Relaxed structures: R-3c Al2O3(0001) on P-3m1 HfS2(0001)

4 cells of Al2O3(0001) on 7 of HfS2(0001), with [1-210] along [5-4-10]; the film is strained by +1.1% and +1.1% in the plane and −0.4% along its normal. The learned potential PET-MAD placed the film on the substrate, for up to three pairs of terminations. DFT then relaxed up to 6 Å on each side of the interface, with the rest of the substrate held and the rest of the film rigid, and the same atoms of each slab alone.

The strained slab of R-3c Al2O3(0001) alone (64 Al and 96 O atoms), relaxed in r2SCAN+rVV10:
160
Lattice="-1.8149 9.4306 0 -7.2596 -6.287 0 0 0 28.8" pbc="T T F"
Al -6.358 -0.413 6.754
Al -2.728 2.731 6.754
Al -7.265 4.303 6.754
Al -3.635 7.446 6.754
O -7.061 -4.613 6.874
O -5.999 -2.065 6.875
O -3.431 -1.469 6.875
O -7.968 0.103 6.875
O -5.107 0.724 6.875
O -2.369 1.078 6.875
O -6.907 2.65 6.875
O -4.339 3.246 6.875
O -1.477 3.867 6.874
O -6.014 5.44 6.874
O -3.277 5.794 6.875
O -2.384 8.583 6.874
Al -7.266 -3.033 7.733
Al -3.636 0.111 7.733
Al -8.173 1.683 7.733
Al -4.543 4.827 7.732
Al -4.543 -2.508 8.003
Al -0.913 0.635 8.003
Al -5.45 2.207 8.003
Al -1.821 5.35 8.003
O -5.858 -3.525 9.007
O -7.542 -1.567 9.006
O -4.766 -0.861 9.006
O -2.228 -0.382 9.006
O -6.765 1.19 9.007
O -3.913 1.576 9.007
O -1.136 2.282 9.007
O -8.45 3.148 9.007
O -5.674 3.854 9.006
O -3.136 4.334 9.007
O -4.82 6.292 9.007
O -2.044 6.998 9.006
Al -6.358 -0.413 9.881
Al -2.728 2.731 9.881
Al -7.265 4.303 9.882
Al -3.636 7.446 9.881
Al -7.265 -3.032 10.337
Al -3.636 0.111 10.337
Al -8.173 1.683 10.337
Al -4.543 4.826 10.337
O -6.838 -4.648 11.178
O -6.08 -1.854 11.177
O -3.208 -1.505 11.178
O -7.745 0.067 11.178
O -5.249 0.549 11.177
O -2.45 1.29 11.177
O -6.987 2.861 11.177
O -4.116 3.211 11.178
O -1.619 3.692 11.177
O -6.156 5.264 11.177
O -3.357 6.005 11.177
O -2.526 8.408 11.177
Al -4.543 -2.509 12.004
Al -0.913 0.635 12.004
Al -5.451 2.207 12.004
Al -1.821 5.35 12.004
Al -6.358 -0.413 12.5
Al -2.728 2.73 12.5
Al -7.265 4.302 12.5
Al -3.635 7.446 12.5
O -5.652 -3.47 13.326
O -7.693 -1.418 13.326
O -4.82 -1.068 13.325
O -2.022 -0.326 13.326
O -6.56 1.246 13.326
O -4.063 1.726 13.326
O -1.191 2.076 13.325
O -8.6 3.298 13.326
O -5.728 3.648 13.325
O -2.93 4.389 13.326
O -4.971 6.441 13.326
O -2.098 6.791 13.325
Al -7.265 -3.033 14.153
Al -3.635 0.11 14.153
Al -8.172 1.682 14.153
Al -4.543 4.826 14.153
Al -4.543 -2.509 14.649
Al -0.913 0.635 14.649
Al -5.45 2.206 14.649
Al -1.82 5.35 14.649
O -6.987 -4.473 15.475
O -6.156 -2.071 15.476
O -3.357 -1.33 15.475
O -7.894 0.242 15.475
O -5.023 0.591 15.476
O -2.526 1.073 15.476
O -7.064 2.644 15.476
O -4.265 3.385 15.475
O -1.393 3.735 15.476
O -5.931 5.306 15.476
O -3.434 5.788 15.476
O -2.301 8.45 15.476
Al -6.358 -0.413 16.302
Al -2.728 2.731 16.302
Al -7.266 4.302 16.302
Al -3.636 7.446 16.302
Al -7.265 -3.033 16.798
Al -3.635 0.111 16.798
Al -8.173 1.683 16.798
Al -4.543 4.826 16.798
O -5.728 -3.687 17.624
O -7.467 -1.374 17.624
O -4.971 -0.894 17.624
O -2.098 -0.544 17.624
O -6.635 1.028 17.624
O -3.837 1.77 17.624
O -1.341 2.25 17.624
O -8.374 3.342 17.624
O -5.878 3.821 17.624
O -3.005 4.172 17.624
O -4.745 6.485 17.624
O -2.248 6.965 17.624
Al -4.543 -2.509 18.459
Al -0.913 0.635 18.459
Al -5.45 2.206 18.459
Al -1.82 5.35 18.459
Al -6.357 -0.413 18.922
Al -2.728 2.73 18.922
Al -7.265 4.302 18.922
Al -3.635 7.446 18.922
O -7.042 -4.679 19.792
O -5.951 -2.016 19.792
O -3.412 -1.535 19.792
O -7.95 0.037 19.792
O -5.172 0.742 19.792
O -2.321 1.127 19.792
O -6.859 2.699 19.792
O -4.32 3.18 19.792
O -1.543 3.885 19.792
O -6.08 5.457 19.792
O -3.229 5.843 19.792
O -2.45 8.6 19.792
Al -7.266 -3.032 20.79
Al -3.636 0.111 20.79
Al -8.173 1.683 20.79
Al -4.543 4.827 20.79
Al -4.543 -2.508 21.059
Al -0.913 0.636 21.059
Al -5.451 2.207 21.059
Al -1.821 5.351 21.059
O -5.809 -3.477 21.923
O -7.609 -1.549 21.924
O -4.75 -0.926 21.923
O -2.179 -0.333 21.923
O -6.716 1.238 21.923
O -3.979 1.594 21.924
O -1.12 2.217 21.923
O -8.516 3.166 21.924
O -5.657 3.789 21.923
O -3.087 4.382 21.923
O -4.886 6.309 21.924
O -2.027 6.932 21.923
Al -6.359 -0.413 22.092
Al -2.729 2.731 22.092
Al -7.267 4.303 22.092
Al -3.637 7.446 22.092
